Relaxed structures: LaZrGe

One point defect at a time was put into LaZrGe: Ge vacancy; Zr vacancy; La vacancy. The perfect cell has 30 atoms. Its lattice was held, and the atoms relaxed.

A neutral Ge vacancy in LaZrGe (I4/mmm), 30-atom cell, relaxed in r2SCAN:
{"group": "I4", "cell": {"a": 9.591, "c": 16.617}, "sites": [["Ge", "2a", 0, 0, 0.4145], ["Ge", "8c", 0.0993, 0.2983, 0.9194], ["Ge", "8c", 0.1033, 0.301, 0.6805], ["La", "2a", 0, 0, 0.6211], ["La", "2a", 0, 0, 0.9785], ["La", "8c", 0.1006, 0.2997, 0.4778], ["La", "8c", 0.1006, 0.3064, 0.1222], ["Zr", "4b", 0, 0.5, 0.3006], ["Zr", "8c", 0.0989, 0.8003, 0.7992], ["Zr", "8c", 0.1022, 0.7954, 0.3019]]}

A neutral Ge vacancy in LaZrGe (I4/mmm), 30-atom cell, relaxed in PBEsol:
{"group": "I4", "cell": {"a": 9.395, "c": 16.564}, "sites": [["Ge", "2a", 0, 0, 0.4158], ["Ge", "8c", 0.0991, 0.2988, 0.9197], ["Ge", "8c", 0.1018, 0.3013, 0.6802], ["La", "2a", 0, 0, 0.6206], ["La", "2a", 0, 0, 0.9793], ["La", "8c", 0.1004, 0.2991, 0.4785], ["La", "8c", 0.1009, 0.3038, 0.1217], ["Zr", "4b", 0, 0.5, 0.3006], ["Zr", "8c", 0.1001, 0.7961, 0.3013], ["Zr", "8c", 0.1004, 0.8006, 0.7992]]}

A neutral Zr vacancy in LaZrGe (I4/mmm), 30-atom cell, relaxed in r2SCAN:
{"group": "C2/m", "cell": {"a": 13.564, "b": 16.617, "c": 9.591, "beta": 135.0}, "sites": [["Ge", "4g", 0, 0.1154, 0], ["Ge", "8j", 0.1054, 0.3752, 0.3937], ["Ge", "8j", 0.2078, 0.1154, 0.8158], ["La", "4g", 0, 0.3224, 0], ["La", "8j", 0.0998, 0.1742, 0.4053], ["La", "8j", 0.194, 0.3251, 0.7865], ["Zr", "2c", 0, 0, 0.5], ["Zr", "4i", 0.0916, 0.5, 0.8445], ["Zr", "4i", 0.0931, 0, 0.8956], ["Zr", "4i", 0.1826, 0.5, 0.2668], ["Zr", "4i", 0.2311, 0, 0.3257]]}

A neutral Zr vacancy in LaZrGe (I4/mmm), 30-atom cell, relaxed in PBEsol:
{"group": "C2/m", "cell": {"a": 13.286, "b": 16.564, "c": 9.395, "beta": 135.0}, "sites": [["Ge", "4g", 0, 0.1156, 0], ["Ge", "8j", 0.1044, 0.3754, 0.3941], ["Ge", "8j", 0.2083, 0.1153, 0.815], ["La", "4g", 0, 0.3202, 0], ["La", "8j", 0.0996, 0.1757, 0.4039], ["La", "8j", 0.1956, 0.3228, 0.7905], ["Zr", "2c", 0, 0, 0.5], ["Zr", "4i", 0.0887, 0, 0.8897], ["Zr", "4i", 0.0952, 0.5, 0.8466], ["Zr", "4i", 0.1832, 0.5, 0.2712], ["Zr", "4i", 0.234, 0, 0.322]]}

A neutral La vacancy in LaZrGe (I4/mmm), 30-atom cell, relaxed in r2SCAN:
{"group": "I4", "cell": {"a": 9.591, "c": 16.617}, "sites": [["Ge", "2a", 0, 0, 0.185], ["Ge", "2a", 0, 0, 0.4169], ["Ge", "8c", 0.0988, 0.2969, 0.6805], ["Ge", "8c", 0.1031, 0.3094, 0.9182], ["La", "2a", 0, 0, 0.6207], ["La", "8c", 0.0976, 0.2963, 0.1203], ["La", "8c", 0.0987, 0.2994, 0.4778], ["Zr", "4b", 0, 0.5, 0.2964], ["Zr", "8c", 0.0965, 0.8012, 0.8061], ["Zr", "8c", 0.1066, 0.7997, 0.2984]]}

A neutral La vacancy in LaZrGe (I4/mmm), 30-atom cell, relaxed in PBEsol:
{"group": "I4", "cell": {"a": 9.395, "c": 16.564}, "sites": [["Ge", "2a", 0, 0, 0.184], ["Ge", "2a", 0, 0, 0.4178], ["Ge", "8c", 0.0982, 0.297, 0.6803], ["Ge", "8c", 0.1023, 0.3081, 0.919], ["La", "2a", 0, 0, 0.6193], ["La", "8c", 0.0974, 0.2957, 0.1193], ["La", "8c", 0.0995, 0.2992, 0.4792], ["Zr", "4b", 0, 0.5, 0.297], ["Zr", "8c", 0.0979, 0.8009, 0.8047], ["Zr", "8c", 0.1051, 0.7997, 0.2989]]}

A neutral La vacancy in LaZrGe (I4/mmm), 30-atom cell, relaxed in r2SCAN+SOC:
{"group": "I4", "cell": {"a": 9.591, "c": 16.619}, "sites": [["Ge", "2a", 0, 0, 0.1851], ["Ge", "2a", 0, 0, 0.4169], ["Ge", "8c", 0.0987, 0.2969, 0.6805], ["Ge", "8c", 0.1031, 0.3094, 0.9182], ["La", "2a", 0, 0, 0.6207], ["La", "8c", 0.0976, 0.2964, 0.1204], ["La", "8c", 0.0987, 0.2994, 0.4777], ["Zr", "4b", 0, 0.5, 0.2964], ["Zr", "8c", 0.0965, 0.8012, 0.8061], ["Zr", "8c", 0.1065, 0.7996, 0.2984]]}
